Relaxed point defects in Cu2GeS3 (Imm2)

Each is one defect in a periodic cell, named by the atoms that it adds and removes. Nearby atoms may have rearranged, and its site needn't be the most stable one. Unless it was free, the lattice is the bulk crystal's, which may come from another functional.

One interstitial Cu atom (Cu19Ge9S27, charge +1), relaxed in r2SCAN:
55
Lattice="0 -11.1027 0 -5.6245 -5.5514 -7.9133 5.6245 -5.5514 -7.9133" pbc="T T T"
Ge 0.014 -11.068 -15.648
S -0.016 -20.303 -14.454
S -0.018 -16.591 -14.44
S 0.101 -12.916 -14.442
Cu 1.826 -20.325 -13.183
Cu -1.75 -12.926 -13.092
Cu 1.919 -12.91 -13.064
Ge -1.899 -16.663 -13.017
Ge 1.827 -16.665 -13.011
S -1.883 -18.512 -11.829
S 1.877 -18.499 -11.802
S -1.88 -14.779 -11.835
S 1.872 -14.789 -11.803
S -1.898 -11.046 -11.805
S 1.853 -11.012 -11.768
Cu -0.043 -14.771 -10.557
Cu -0.034 -18.478 -10.538
Cu 3.725 -18.454 -10.502
Ge -3.793 -11.121 -10.379
Ge -0.06 -11.093 -10.382
Ge 3.685 -11.009 -10.295
S -3.753 -16.607 -9.196
S 0.004 -16.602 -9.192
S 3.81 -16.538 -9.204
S -3.792 -12.967 -9.188
S -0.021 -12.944 -9.189
S 3.732 -12.907 -9.155
S -3.784 -9.238 -9.198
S -0.035 -9.21 -9.201
S 3.711 -9.149 -9.116
Cu -1.929 -12.953 -7.923
Cu 1.825 -12.956 -7.888
Cu 5.586 -12.918 -7.864
Cu -1.929 -9.325 -7.935
Cu 1.786 -9.27 -7.895
Cu 5.591 -9.206 -7.895
Ge -1.878 -5.494 -7.794
Ge 1.899 -5.509 -7.8
S -1.908 -14.764 -6.557
S 1.845 -14.78 -6.553
S -1.894 -7.41 -6.63
S 2.133 -7.365 -6.632
S -1.92 -11.1 -6.533
S 1.854 -11.098 -6.533
Cu 0.176 -8.103 -6.125
Cu -0.057 -14.802 -5.302
Cu 3.699 -14.79 -5.296
Ge -0.045 -11.193 -5.14
Cu -1.252 -7.339 -4.358
S 0.066 -9.238 -4.031
S -0.009 -12.993 -3.887
S -0.097 -5.459 -3.835
Cu -1.848 -9.145 -2.669
Cu 1.857 -9.237 -2.649
Cu 1.856 -1.849 -2.616

One interstitial Ge atom (Cu18Ge10S27, charge +2), loosely relaxed in r2SCAN:
55
Lattice="0 -11.1027 0 -5.6245 -5.5514 -7.9133 5.6245 -5.5514 -7.9133" pbc="T T T"
Cu -0.005 -18.486 -15.813
Ge 0.052 -11.069 -15.677
S 0.122 -12.998 -14.605
S -0.013 -20.316 -14.484
S -0.018 -16.599 -14.478
Cu 1.811 -20.361 -13.204
Cu -1.647 -12.905 -13.166
Ge 1.833 -16.768 -13.093
Ge -1.889 -16.663 -13.034
Cu 1.08 -12.995 -12.633
S -1.891 -14.752 -11.877
S -1.845 -18.502 -11.836
S 1.888 -18.542 -11.813
S -1.854 -11.041 -11.809
S 1.833 -14.938 -11.746
S 1.679 -10.998 -11.741
Cu -3.735 -18.491 -10.565
Cu -0.004 -18.439 -10.539
Cu -3.729 -14.77 -10.536
Cu -0.111 -14.669 -10.542
Ge -3.709 -11.114 -10.4
Ge 3.733 -11.149 -10.429
Ge -0.111 -11.014 -10.297
S 3.723 -9.257 -9.265
S -3.713 -16.618 -9.204
S 3.82 -16.643 -9.193
S 0.022 -16.543 -9.209
S -3.733 -12.952 -9.18
S -3.771 -9.223 -9.243
S -0.024 -9.137 -9.16
S 3.752 -12.967 -9.145
S -0.032 -12.893 -9.135
Cu -1.951 -9.38 -8.007
Cu 1.855 -12.909 -7.898
Cu 1.86 -9.234 -7.947
Cu -1.92 -12.975 -7.832
Ge -1.842 -5.485 -7.804
Ge 1.924 -5.511 -7.782
S -1.547 -7.479 -6.81
S 1.909 -14.747 -6.593
S 1.885 -11.041 -6.561
S 2.127 -7.377 -6.615
S -1.878 -14.809 -6.495
S -1.895 -11.074 -6.539
Cu 0.032 -14.772 -5.32
Cu 3.721 -14.788 -5.285
Cu 0.304 -7.319 -5.323
Ge 0.007 -11.153 -5.167
Ge -2.047 -7.54 -4.499
S 0.081 -9.233 -3.974
S 0.033 -12.958 -3.924
S 0.137 -5.467 -3.928
Cu -1.86 -12.961 -2.655
Cu -1.814 -9.254 -2.616
Cu -0.059 -3.758 -0.115

One interstitial Ge atom (Cu18Ge10S27, charge +1, atomic moments summing to 0.7 μB), loosely relaxed in r2SCAN:
55
Lattice="0 -11.1027 0 -5.6245 -5.5514 -7.9133 5.6245 -5.5514 -7.9133" pbc="T T T"
Ge 0.05 -11.077 -15.679
S 0.117 -13.011 -14.609
S -0.007 -20.318 -14.502
S -0.022 -16.598 -14.482
Cu -1.666 -12.911 -13.181
Cu 1.809 -9.285 -13.195
Ge 1.818 -16.778 -13.066
Ge -1.888 -16.66 -13.044
Cu 1.066 -13.031 -12.62
S -1.898 -14.753 -11.88
S 1.892 -18.571 -11.809
S -1.843 -18.501 -11.84
S -1.853 -11.046 -11.809
S 1.814 -14.976 -11.715
S 1.541 -11.011 -11.736
Cu -3.734 -18.495 -10.563
Cu -0.003 -18.443 -10.533
Cu -3.734 -14.761 -10.526
Cu -0.124 -14.655 -10.542
Ge -3.669 -11.105 -10.401
Ge -0.147 -11.013 -10.288
S 3.73 -9.29 -9.294
S -3.712 -16.615 -9.203
S 3.822 -16.634 -9.21
S 0.033 -16.533 -9.215
S -3.722 -12.941 -9.17
S 3.748 -12.922 -9.158
S -3.746 -9.221 -9.225
S -0.052 -12.892 -9.121
S -0.03 -9.137 -9.143
Cu -1.941 -9.359 -7.956
Cu 1.88 -9.25 -7.972
Cu 1.852 -12.895 -7.904
Cu 5.615 -12.918 -7.903
Cu -1.927 -12.978 -7.793
Ge -1.831 -5.478 -7.808
Ge 1.934 -5.51 -7.796
S -1.542 -7.434 -6.789
S 1.917 -14.745 -6.611
S 1.883 -11.04 -6.563
S 2.121 -7.385 -6.639
S -1.875 -14.823 -6.475
S -1.899 -11.069 -6.514
Cu 0.046 -14.784 -5.32
Cu 3.729 -14.792 -5.293
Cu 0.302 -7.34 -5.325
Ge 0.012 -11.148 -5.151
Ge -2.075 -7.46 -4.474
S 0.086 -9.236 -3.965
S 0.034 -12.968 -3.924
S 0.281 -5.485 -3.941
Ge -1.881 -5.598 -2.651
Cu -1.82 -9.205 -2.609
Cu -1.859 -1.871 -2.645
Cu -0.058 -3.776 -0.134

Cu in place of one S atom (Cu19Ge9S26, charge +1), loosely relaxed in r2SCAN:
54
Lattice="0 -11.1027 0 -5.6245 -5.5514 -7.9133 5.6245 -5.5514 -7.9133" pbc="T T T"
Ge -0.003 -11.168 -15.649
S 0.021 -20.357 -14.436
S 0.021 -13.011 -14.418
Cu -0.037 -18.207 -13.321
Ge 1.791 -16.655 -13.2
Cu 1.894 -12.996 -13.156
Cu 1.883 -20.28 -13.149
Cu -1.888 -12.973 -13.149
S -1.914 -14.81 -11.857
S 2.026 -18.463 -11.784
S -1.984 -18.435 -11.822
S 1.945 -14.824 -11.843
S -1.89 -11.061 -11.82
S 1.879 -11.082 -11.812
Cu -0.001 -18.494 -10.717
Cu -0.007 -14.787 -10.683
Cu -3.754 -14.793 -10.543
Cu 3.749 -14.783 -10.502
Ge -3.763 -11.124 -10.403
Ge -0.008 -11.097 -10.4
Ge 3.733 -11.127 -10.382
Cu 3.848 -7.429 -10.391
S 0.004 -9.191 -9.27
S -3.747 -16.615 -9.171
S 0.011 -16.602 -9.203
S -3.679 -12.972 -9.168
S 0.02 -12.978 -9.245
S 3.766 -16.616 -9.147
S 3.729 -12.955 -9.125
S -3.671 -9.284 -9.144
S 3.686 -9.302 -9.125
Cu -1.801 -12.953 -7.9
Cu 1.811 -12.953 -7.887
Cu -1.791 -9.266 -7.888
Cu 1.777 -9.251 -7.891
Ge -1.859 -5.567 -7.764
Ge 1.843 -5.569 -7.745
S -1.872 -14.791 -6.568
S 1.876 -14.787 -6.557
S -1.856 -7.413 -6.551
S -1.803 -11.096 -6.537
S 1.76 -11.083 -6.535
S 1.889 -7.414 -6.537
Cu -0.019 -14.801 -5.296
Cu 3.723 -14.724 -5.255
Ge 3.789 -11.057 -5.341
Cu -0.005 -7.404 -5.259
Ge -0.03 -11.105 -5.096
S 0.002 -12.98 -3.903
S -0.001 -9.222 -3.898
S -0.013 -5.515 -3.895
Cu 1.773 -1.883 -2.507
Cu 0.002 -3.331 -0.315
Cu 0.028 -7.674 -0.173

Cu in place of one S atom (Cu19Ge9S26, charge -1), loosely relaxed in r2SCAN:
54
Lattice="0 -11.1027 0 -5.6245 -5.5514 -7.9133 5.6245 -5.5514 -7.9133" pbc="T T T"
Ge -0.009 -11.116 -15.61
Cu -0.005 -16.63 -14.733
S 0.022 -20.314 -14.444
S 0.023 -12.992 -14.427
Ge 1.795 -16.679 -13.286
Cu -1.887 -20.304 -13.164
Cu 1.874 -20.309 -13.148
Cu -1.888 -13 -13.131
Cu 1.876 -13.011 -13.119
S -1.927 -18.432 -11.864
S 1.912 -18.439 -11.853
S -1.922 -14.862 -11.865
S 1.904 -14.874 -11.86
S -1.873 -11.072 -11.821
S 1.881 -11.08 -11.823
Cu -0.029 -14.856 -10.655
Cu -0.031 -18.467 -10.63
Cu 3.727 -18.458 -10.503
Cu -3.73 -14.81 -10.49
Cu 3.706 -14.844 -10.54
Cu -3.753 -7.409 -10.452
Ge -3.73 -11.126 -10.382
Ge 0 -11.112 -10.379
Ge 3.726 -11.119 -10.382
S 0.011 -13.008 -9.259
S 0.005 -9.196 -9.265
S -0.003 -16.625 -9.188
S 3.69 -12.969 -9.169
S 3.676 -9.256 -9.178
S -3.742 -16.63 -9.119
S 3.761 -16.627 -9.142
S -3.659 -12.966 -9.135
S -3.666 -9.271 -9.134
Cu -1.784 -12.967 -7.852
Cu 1.787 -12.977 -7.867
Cu -1.792 -9.272 -7.865
Cu 1.785 -9.267 -7.883
Ge -1.856 -5.581 -7.727
Ge 1.852 -5.581 -7.747
S -1.857 -14.802 -6.532
S 1.889 -14.807 -6.544
S -1.715 -11.099 -6.504
S 1.743 -11.098 -6.525
S -1.847 -7.428 -6.515
S 1.889 -7.424 -6.531
Ge 3.81 -11.114 -5.385
Cu -0.004 -14.789 -5.263
Cu 0.002 -7.413 -5.212
Ge 0.01 -11.113 -5.067
S 0.016 -12.968 -3.856
S 0.016 -9.237 -3.854
S 0.02 -5.511 -3.868
Cu 0.004 -7.68 -0.275
Cu -0.006 -3.384 -0.298

Cu in place of one S atom (Cu19Ge9S26, charge -3), loosely relaxed in r2SCAN:
54
Lattice="0 -11.1027 0 -5.6245 -5.5514 -7.9133 5.6245 -5.5514 -7.9133" pbc="T T T"
Ge 0.014 -11.08 -15.614
Cu -0.009 -16.617 -14.771
S 0.068 -20.22 -14.556
S 0.062 -13.018 -14.53
Ge -1.784 -16.683 -13.267
Ge 1.771 -16.689 -13.279
Cu -1.796 -20.272 -13.189
Cu 1.868 -20.307 -13.172
Cu -1.781 -13.085 -13.168
Cu 1.871 -13.015 -13.16
S -1.379 -11.111 -12.044
S 1.891 -14.866 -11.863
S -1.922 -18.455 -11.83
S 1.915 -18.447 -11.837
S -1.922 -14.88 -11.833
S 1.879 -11.08 -11.821
Cu -0.02 -18.494 -10.603
Cu -0.028 -14.842 -10.622
Cu 3.665 -14.837 -10.498
Cu -3.741 -14.722 -10.441
Ge 0.061 -11.117 -10.428
Ge 3.623 -11.119 -10.382
Cu -3.746 -7.461 -10.375
Cu 3.704 -7.381 -10.443
S 0.008 -16.628 -9.153
S 0.047 -12.985 -9.235
S -3.639 -12.82 -9.229
S 0.018 -9.226 -9.24
S -3.744 -16.607 -9.14
S 3.728 -16.626 -9.093
S 3.631 -12.959 -9.126
S -3.67 -9.342 -9.128
S 3.604 -9.275 -9.117
Cu -1.808 -12.912 -7.895
Cu -1.814 -9.304 -7.873
Cu 1.767 -12.999 -7.757
Cu 1.741 -9.273 -7.772
Ge -1.868 -5.563 -7.722
Ge 1.84 -5.584 -7.665
S -1.863 -14.767 -6.573
S -1.72 -11.099 -6.484
S 1.734 -11.113 -6.455
S -1.854 -7.429 -6.541
S 1.882 -14.831 -6.434
S 1.891 -7.418 -6.422
Cu -0.054 -7.446 -5.18
Cu -0.063 -3.716 -5.193
Ge -0.018 -11.141 -5.012
S 0.009 -12.991 -3.79
S -0.008 -9.254 -3.81
S -0.31 -5.556 -3.847
Ge 1.934 -5.483 -2.892
Cu 0.04 -7.591 -0.414
Cu -0.011 -3.436 -0.405

Ge in place of one S atom (Cu18Ge10S26, charge -2), loosely relaxed in r2SCAN:
54
Lattice="0 -11.1027 0 -5.6245 -5.5514 -7.9133 5.6245 -5.5514 -7.9133" pbc="T T T"
Ge 0.021 -11.14 -15.125
Ge -0.011 -16.959 -14.624
S 0.01 -13.352 -14.548
S 0.002 -19.394 -14.387
Cu 1.786 -20.17 -13.187
Cu -1.852 -20.15 -13.182
Cu -1.823 -13.036 -13.208
Cu 1.787 -13.003 -13.197
Ge -1.828 -16.716 -13.004
Ge 1.798 -16.709 -12.994
S -1.75 -11.024 -11.99
S 1.793 -11.017 -11.973
S -1.91 -14.825 -11.804
S 1.937 -14.82 -11.804
S 2 -18.463 -11.653
S -1.966 -18.465 -11.644
Cu -0.002 -14.814 -10.611
Cu 0.007 -18.473 -10.531
Cu 3.777 -14.927 -10.492
Ge -3.687 -11.114 -10.546
Ge -0.001 -11.094 -10.467
Ge 3.687 -11.094 -10.538
Cu -3.839 -7.371 -10.372
Cu 3.862 -7.344 -10.389
S -3.568 -12.966 -9.345
S 0.012 -12.942 -9.257
S 3.603 -12.944 -9.338
S 3.703 -9.289 -9.252
S 0.016 -16.594 -9.151
S -3.703 -9.314 -9.244
S -0.001 -9.248 -9.224
S -3.789 -16.658 -9.033
S 3.812 -16.639 -9.019
Cu -1.83 -12.938 -7.87
Cu 1.808 -12.936 -7.871
Cu -1.884 -9.294 -7.906
Cu 1.836 -9.294 -7.912
Ge -1.902 -5.572 -7.762
Ge 1.912 -5.567 -7.76
S -1.908 -14.786 -6.559
S 1.913 -14.777 -6.557
S 1.897 -7.428 -6.552
S -1.824 -11.095 -6.483
S 1.83 -11.091 -6.484
S -1.875 -7.427 -6.548
Cu -0.027 -14.782 -5.33
Cu -0.012 -7.432 -5.269
Ge -0.008 -11.13 -5.095
S 0.015 -5.519 -3.966
S 0.024 -12.981 -3.894
S 0.009 -9.254 -3.905
Cu 1.838 -9.394 -2.59
Cu 0.012 -7.555 -0.664
Cu -0.018 -3.95 -0.213
